Relaxed structures from a DFT study of an adlayer of atomic N on Al/Rh-terminated RhAl(110)

They can include metastable forms and reference structures, such as a clean host or a free molecule. Learned potentials proposed many of the starting structures, and made any amorphous part.

A slab (Al32N10Rh32), relaxed in rev-vdW-DF2 with the first 32 atoms held:
74
Lattice="10.3569 0 0 -3.4523 9.7646 0 0 0 22.5" pbc="T T F"
Rh 0.863 1.221 6
Al 3.452 1.221 6
Rh 6.042 1.221 6
Al 8.631 1.221 6
Al 0 3.662 6
Rh 2.589 3.662 6
Al 5.178 3.662 6
Rh 7.768 3.662 6
Rh -0.863 6.103 6
Al 1.726 6.103 6
Rh 4.315 6.103 6
Al 6.905 6.103 6
Al -1.726 8.544 6
Rh 0.863 8.544 6
Al 3.452 8.544 6
Rh 6.042 8.544 6
Al 0 0 8.114
Rh 2.589 0 8.114
Al 5.178 0 8.114
Rh 7.768 0 8.114
Rh -0.863 2.441 8.114
Al 1.726 2.441 8.114
Rh 4.315 2.441 8.114
Al 6.905 2.441 8.114
Al -1.726 4.882 8.114
Rh 0.863 4.882 8.114
Al 3.452 4.882 8.114
Rh 6.042 4.882 8.114
Rh -2.589 7.324 8.114
Al 0 7.324 8.114
Rh 2.589 7.324 8.114
Al 5.179 7.324 8.114
Rh 0.874 1.202 10.138
Rh 6.03 1.239 10.139
Rh -0.874 6.121 10.138
Rh 4.327 6.085 10.139
Al 3.452 1.221 10.233
Al 8.631 1.221 10.206
Al 0 3.662 10.165
Rh 2.609 3.655 10.209
Rh 7.748 3.669 10.209
Al 1.726 6.103 10.206
Al 6.905 6.103 10.233
Al 3.452 8.544 10.164
Rh 6.062 8.537 10.208
Rh 0.843 8.551 10.208
Al 5.179 3.662 10.309
Al -1.726 8.544 10.31
Rh 7.593 0.012 12.149
Rh 2.764 7.313 12.149
Rh -0.686 2.429 12.151
Rh 0.685 4.896 12.151
Rh 2.537 0.153 12.293
Rh 4.365 2.291 12.293
Rh 5.992 5.034 12.293
Rh 7.82 7.169 12.294
Al 7.203 2.644 12.552
Al 3.153 4.68 12.553
Al 0.296 7.527 12.553
Al 6.609 9.561 12.552
N 0.892 1.15 12.866
N 6.011 1.292 12.858
N 4.346 6.032 12.858
N -0.891 6.174 12.869
Al 1.496 2.689 13.639
N 3.224 3.185 13.616
N 7.133 4.139 13.617
Al -1.496 4.634 13.641
Al 4.948 7.571 13.634
N 6.677 8.064 13.614
N 0.228 9.025 13.615
Al 1.958 9.517 13.634
N 0 3.661 13.9
N 3.453 8.544 13.899

A slab (Al32N10Rh32), relaxed in rev-vdW-DF2 with the first 32 atoms held:
74
Lattice="10.3569 0 0 -3.4523 9.7646 0 0 0 22.5" pbc="T T F"
Rh 0.863 1.221 6
Al 3.452 1.221 6
Rh 6.042 1.221 6
Al 8.631 1.221 6
Al 0 3.662 6
Rh 2.589 3.662 6
Al 5.178 3.662 6
Rh 7.768 3.662 6
Rh -0.863 6.103 6
Al 1.726 6.103 6
Rh 4.315 6.103 6
Al 6.905 6.103 6
Al -1.726 8.544 6
Rh 0.863 8.544 6
Al 3.452 8.544 6
Rh 6.042 8.544 6
Al 0 0 8.114
Rh 2.589 0 8.114
Al 5.178 0 8.114
Rh 7.768 0 8.114
Rh -0.863 2.441 8.114
Al 1.726 2.441 8.114
Rh 4.315 2.441 8.114
Al 6.905 2.441 8.114
Al -1.726 4.882 8.114
Rh 0.863 4.882 8.114
Al 3.452 4.882 8.114
Rh 6.042 4.882 8.114
Rh -2.589 7.324 8.114
Al 0 7.324 8.114
Rh 2.589 7.324 8.114
Al 5.179 7.324 8.114
Rh 0.875 1.203 10.139
Rh 6.03 1.238 10.139
Rh -0.874 6.121 10.139
Rh 4.326 6.085 10.137
Al 3.453 1.221 10.232
Al 8.631 1.22 10.206
Al 0 3.661 10.164
Rh 2.61 3.655 10.208
Rh 7.747 3.668 10.209
Al 1.727 6.104 10.206
Al 6.904 6.102 10.233
Al 3.453 8.544 10.165
Rh 6.062 8.537 10.208
Rh 0.843 8.551 10.208
Al 5.179 3.662 10.31
Al -1.726 8.544 10.308
Rh 7.592 0.013 12.15
Rh -0.688 2.43 12.149
Rh 0.689 4.893 12.149
Rh 2.767 7.31 12.15
Rh 2.54 0.151 12.292
Rh 4.366 2.288 12.293
Rh 5.988 5.036 12.293
Rh 7.816 7.173 12.291
Al 7.202 2.645 12.552
Al 3.156 4.679 12.554
Al 0.299 7.526 12.551
Al 6.608 9.562 12.552
N 0.894 1.15 12.86
N 6.012 1.292 12.862
N 4.344 6.032 12.868
N -0.893 6.174 12.854
Al 1.495 2.69 13.636
N 3.225 3.182 13.616
N 7.133 4.142 13.614
Al -1.495 4.636 13.632
Al 4.949 7.572 13.64
N 6.677 8.067 13.616
N 0.229 9.022 13.615
Al 1.958 9.517 13.637
N 0 3.663 13.9
N 3.453 8.545 13.9

A slab (Al32N12Rh32), relaxed in rev-vdW-DF2 with the first 32 atoms held:
76
Lattice="10.3569 0 0 -3.4523 9.7646 0 0 0 22.5" pbc="T T F"
Rh 0.863 1.221 6
Al 3.452 1.221 6
Rh 6.042 1.221 6
Al 8.631 1.221 6
Al 0 3.662 6
Rh 2.589 3.662 6
Al 5.178 3.662 6
Rh 7.768 3.662 6
Rh -0.863 6.103 6
Al 1.726 6.103 6
Rh 4.315 6.103 6
Al 6.905 6.103 6
Al -1.726 8.544 6
Rh 0.863 8.544 6
Al 3.452 8.544 6
Rh 6.042 8.544 6
Al 0 0 8.114
Rh 2.589 0 8.114
Al 5.178 0 8.114
Rh 7.768 0 8.114
Rh -0.863 2.441 8.114
Al 1.726 2.441 8.114
Rh 4.315 2.441 8.114
Al 6.905 2.441 8.114
Al -1.726 4.882 8.114
Rh 0.863 4.882 8.114
Al 3.452 4.882 8.114
Rh 6.042 4.882 8.114
Rh -2.589 7.324 8.114
Al 0 7.324 8.114
Rh 2.589 7.324 8.114
Al 5.179 7.324 8.114
Rh 6.018 1.238 10.131
Rh 7.751 3.674 10.103
Rh -0.887 6.12 10.131
Rh 0.846 8.556 10.103
Al 8.655 1.201 10.16
Al 0.027 3.646 10.16
Al 1.75 6.083 10.16
Al 3.479 8.528 10.16
Rh 0.851 1.229 10.271
Al 3.469 1.171 10.267
Rh 2.685 3.594 10.293
Al 5.23 3.662 10.267
Rh 4.303 6.112 10.271
Al 6.921 6.054 10.267
Al -1.674 8.544 10.267
Rh 6.137 8.476 10.293
Rh 7.398 0.261 12.178
Rh 9.138 2.693 12.178
Rh 0.494 5.144 12.178
Rh 2.233 7.575 12.178
Rh 4.43 2.36 12.332
Rh 6.122 4.825 12.277
Rh -2.474 7.242 12.332
Rh -0.782 9.707 12.277
N 2.832 3.49 12.46
N 6.285 8.372 12.459
Al 10.061 0.33 12.963
Al 1.316 2.611 12.963
Al 3.156 5.213 12.963
Al 4.768 7.493 12.963
N 7.553 3.813 13.17
N 0.649 8.695 13.17
N 1.384 0.852 13.394
N 4.836 5.734 13.394
N 8.573 1.218 13.608
N -0.017 3.717 13.608
N 1.669 6.1 13.608
N 3.436 8.599 13.608
Al 7.004 2.214 13.76
Al -1.479 4.865 13.76
Al 0.099 7.096 13.76
Al 1.973 9.747 13.76
N 5.291 1.752 14.063
N -1.614 6.634 14.063

A slab (Al32N12Rh32), relaxed in rev-vdW-DF2 with the first 32 atoms held:
76
Lattice="10.3569 0 0 -3.4523 9.7646 0 0 0 22.5" pbc="T T F"
Rh 0.863 1.221 6
Al 3.452 1.221 6
Rh 6.042 1.221 6
Al 8.631 1.221 6
Al 0 3.662 6
Rh 2.589 3.662 6
Al 5.178 3.662 6
Rh 7.768 3.662 6
Rh -0.863 6.103 6
Al 1.726 6.103 6
Rh 4.315 6.103 6
Al 6.905 6.103 6
Al -1.726 8.544 6
Rh 0.863 8.544 6
Al 3.452 8.544 6
Rh 6.042 8.544 6
Al 0 0 8.114
Rh 2.589 0 8.114
Al 5.178 0 8.114
Rh 7.768 0 8.114
Rh -0.863 2.441 8.114
Al 1.726 2.441 8.114
Rh 4.315 2.441 8.114
Al 6.905 2.441 8.114
Al -1.726 4.882 8.114
Rh 0.863 4.882 8.114
Al 3.452 4.882 8.114
Rh 6.042 4.882 8.114
Rh -2.589 7.324 8.114
Al 0 7.324 8.114
Rh 2.589 7.324 8.114
Al 5.179 7.324 8.114
Rh 0.88 1.208 10.103
Rh 2.613 3.644 10.131
Rh 4.332 6.091 10.103
Rh 6.066 8.527 10.131
Al 8.605 1.236 10.16
Al -0.023 3.68 10.16
Al 1.701 6.119 10.16
Al 3.428 8.564 10.161
Al 3.401 1.219 10.267
Rh 5.946 1.288 10.293
Al 5.163 3.711 10.266
Rh 7.78 3.653 10.272
Al 6.853 6.102 10.267
Rh -0.959 6.171 10.293
Rh 0.875 8.536 10.272
Al -1.742 8.593 10.267
Rh -0.507 2.19 12.177
Rh 1.232 4.623 12.177
Rh 2.944 7.072 12.177
Rh 4.683 9.503 12.178
Rh 2.508 0.058 12.278
Rh 4.2 2.523 12.331
Rh 5.96 4.94 12.277
Rh 7.652 7.405 12.332
N 5.798 1.393 12.459
N -1.107 6.276 12.461
Al 7.314 2.273 12.963
Al -1.431 4.553 12.965
Al 0.409 7.155 12.964
Al 2.021 9.434 12.962
N 1.076 1.07 13.169
N 4.529 5.952 13.169
N 7.245 4.031 13.395
N 0.341 8.913 13.395
N 8.646 1.166 13.607
N 0.057 3.665 13.607
N 1.742 6.049 13.608
N 3.509 8.547 13.607
Al 10.109 0.019 13.76
Al 1.626 2.67 13.759
Al 3.204 4.9 13.759
Al 5.078 7.552 13.76
N 3.34 3.131 14.062
N 6.792 8.013 14.063

A slab (Al32N12Rh32), relaxed in rev-vdW-DF2 with the first 32 atoms held:
76
Lattice="10.3569 0 0 -3.4523 9.7646 0 0 0 22.5" pbc="T T F"
Rh 0.863 1.221 6
Al 3.452 1.221 6
Rh 6.042 1.221 6
Al 8.631 1.221 6
Al 0 3.662 6
Rh 2.589 3.662 6
Al 5.178 3.662 6
Rh 7.768 3.662 6
Rh -0.863 6.103 6
Al 1.726 6.103 6
Rh 4.315 6.103 6
Al 6.905 6.103 6
Al -1.726 8.544 6
Rh 0.863 8.544 6
Al 3.452 8.544 6
Rh 6.042 8.544 6
Al 0 0 8.114
Rh 2.589 0 8.114
Al 5.178 0 8.114
Rh 7.768 0 8.114
Rh -0.863 2.441 8.114
Al 1.726 2.441 8.114
Rh 4.315 2.441 8.114
Al 6.905 2.441 8.114
Al -1.726 4.882 8.114
Rh 0.863 4.882 8.114
Al 3.452 4.882 8.114
Rh 6.042 4.882 8.114
Rh -2.589 7.324 8.114
Al 0 7.324 8.114
Rh 2.589 7.324 8.114
Al 5.179 7.324 8.114
Rh 0.88 1.208 10.102
Rh 2.614 3.645 10.131
Rh 4.333 6.091 10.103
Rh 6.066 8.527 10.131
Al 8.605 1.236 10.16
Al -0.024 3.681 10.16
Al 1.701 6.119 10.16
Al 3.429 8.564 10.16
Al 3.401 1.22 10.268
Rh 5.946 1.289 10.293
Al 5.162 3.711 10.267
Rh 7.78 3.653 10.271
Al 6.853 6.102 10.267
Rh -0.959 6.17 10.294
Rh 0.876 8.535 10.273
Al -1.743 8.593 10.266
Rh -0.506 2.189 12.178
Rh 1.231 4.62 12.177
Rh 2.946 7.073 12.177
Rh 4.685 9.504 12.178
Rh 2.508 0.057 12.277
Rh 4.202 2.525 12.332
Rh 5.96 4.941 12.278
Rh 7.651 7.405 12.332
N 5.799 1.393 12.459
N -1.109 6.276 12.46
Al 7.315 2.272 12.964
Al -1.429 4.552 12.965
Al 0.409 7.155 12.96
Al 2.022 9.435 12.963
N 1.077 1.069 13.17
N 4.528 5.953 13.171
N 7.247 4.03 13.393
N 0.342 8.913 13.394
N 8.648 1.165 13.607
N 0.057 3.664 13.609
N 1.741 6.05 13.606
N 3.509 8.548 13.607
Al 10.109 0.017 13.76
Al 1.628 2.668 13.759
Al 3.203 4.902 13.761
Al 5.079 7.552 13.761
N 3.34 3.133 14.062
N 6.792 8.013 14.065

A slab (Al32N12Rh32), relaxed in rev-vdW-DF2 with the first 32 atoms held:
76
Lattice="10.3569 0 0 -3.4523 9.7646 0 0 0 22.5" pbc="T T F"
Rh 0.863 1.221 6
Al 3.452 1.221 6
Rh 6.042 1.221 6
Al 8.631 1.221 6
Al 0 3.662 6
Rh 2.589 3.662 6
Al 5.178 3.662 6
Rh 7.768 3.662 6
Rh -0.863 6.103 6
Al 1.726 6.103 6
Rh 4.315 6.103 6
Al 6.905 6.103 6
Al -1.726 8.544 6
Rh 0.863 8.544 6
Al 3.452 8.544 6
Rh 6.042 8.544 6
Al 0 0 8.114
Rh 2.589 0 8.114
Al 5.178 0 8.114
Rh 7.768 0 8.114
Rh -0.863 2.441 8.114
Al 1.726 2.441 8.114
Rh 4.315 2.441 8.114
Al 6.905 2.441 8.114
Al -1.726 4.882 8.114
Rh 0.863 4.882 8.114
Al 3.452 4.882 8.114
Rh 6.042 4.882 8.114
Rh -2.589 7.324 8.114
Al 0 7.324 8.114
Rh 2.589 7.324 8.114
Al 5.179 7.324 8.114
Rh 6.01 1.175 10.126
Rh 4.284 6.057 10.126
Al 3.448 1.228 10.2
Rh 0.842 1.291 10.238
Al 5.156 3.595 10.184
Al -0.017 3.735 10.209
Rh 2.589 3.661 10.217
Rh 7.736 3.679 10.2
Al 1.722 6.111 10.2
Rh -0.884 6.173 10.238
Rh 0.862 8.543 10.217
Al 3.43 8.478 10.185
Al -1.743 8.618 10.208
Rh 6.01 8.561 10.199
Al 8.572 1.247 10.257
Al 6.846 6.13 10.258
Rh 2.566 0.108 12.237
N 8.602 1.059 12.187
Rh 4.516 2.267 12.221
Rh 0.84 4.992 12.237
N 6.878 5.942 12.188
Rh 2.792 7.151 12.222
Rh 5.403 4.789 12.338
Rh 3.673 9.673 12.342
Rh -0.832 2.741 12.352
Rh -2.559 7.624 12.352
N 0.936 1.343 12.464
Al 2.108 2.728 12.536
N -0.789 6.226 12.464
Al 0.384 7.611 12.536
Al 10.07 0.015 12.635
Al 8.346 4.897 12.636
N 5.942 1.233 13.35
N 4.22 6.116 13.346
N 1.774 4.07 13.737
N 0.048 8.952 13.738
Al 6.609 2.857 13.802
N 8.28 3.513 13.779
Al 4.883 7.74 13.802
N 6.555 8.396 13.779
N 4.904 3.575 13.945
N 3.179 8.457 13.949
Al 3.429 4.646 14.044
Al 1.703 9.526 14.05
